Relaxed surfaces of TiW3 (Fm-3m)

Miller indices refer to the conventional cell with roughly a = 6.3 Å. A slab's termination, or an adsorbate's site, needn't be the most stable one. Unless it was free, the lattice is the bulk crystal's, which may come from another functional.

A (210) slab (16 Ti and 48 W atoms), relaxed in r2SCAN:
64
Lattice="6.3196 0 0 0 14.1311 0 0 0 26.0449" pbc="T T F"
Ti 0 14.085 7.478
W 3.16 13.973 7.641
W 1.583 12.037 8.113
W 4.737 12.037 8.113
W 1.423 5.156 8.324
W 4.897 5.156 8.324
Ti 3.16 2.941 8.66
Ti 0 9.882 8.67
W 0 2.955 8.893
W 3.16 9.936 8.855
W 1.615 7.759 9.412
W 4.705 7.759 9.412
W 1.572 0.726 9.465
W 4.748 0.726 9.465
W 0 12.705 10.209
Ti 3.16 12.717 10.247
Ti 0 5.704 10.304
W 3.16 5.679 10.25
W 1.579 3.547 10.876
W 4.74 3.547 10.876
W 1.574 10.576 10.868
W 4.746 10.576 10.868
Ti 0 1.411 11.623
W 3.16 1.415 11.609
W 0 8.493 11.563
Ti 3.16 8.485 11.589
W 1.576 13.42 12.328
W 4.744 13.42 12.328
W 1.589 6.379 12.362
W 4.731 6.379 12.362
W 0 4.24 13.032
Ti 3.16 4.239 13.029
Ti 0 11.305 13.016
W 3.16 11.305 13.012
W 1.584 2.124 13.717
W 4.736 2.124 13.717
W 1.571 9.165 13.682
W 4.749 9.165 13.682
Ti 3.16 0.002 14.422
W 0 14.129 14.435
Ti 0 7.059 14.456
W 3.16 7.052 14.482
W 1.586 4.968 15.177
W 4.734 4.968 15.177
W 1.58 11.997 15.168
W 4.739 11.997 15.168
Ti 3.16 9.84 15.741
Ti 0 2.827 15.797
W 3.16 2.839 15.836
W 0 9.865 15.794
W 1.588 0.687 16.58
W 4.732 0.687 16.58
W 1.545 7.785 16.633
W 4.775 7.785 16.633
W 0 5.608 17.189
W 3.16 12.59 17.152
Ti 3.16 5.662 17.375
Ti 0 12.603 17.384
W 1.737 10.388 17.721
W 4.582 10.388 17.721
W 1.577 3.507 17.932
W 4.742 3.507 17.932
W 0 1.571 18.404
Ti 3.16 1.459 18.566
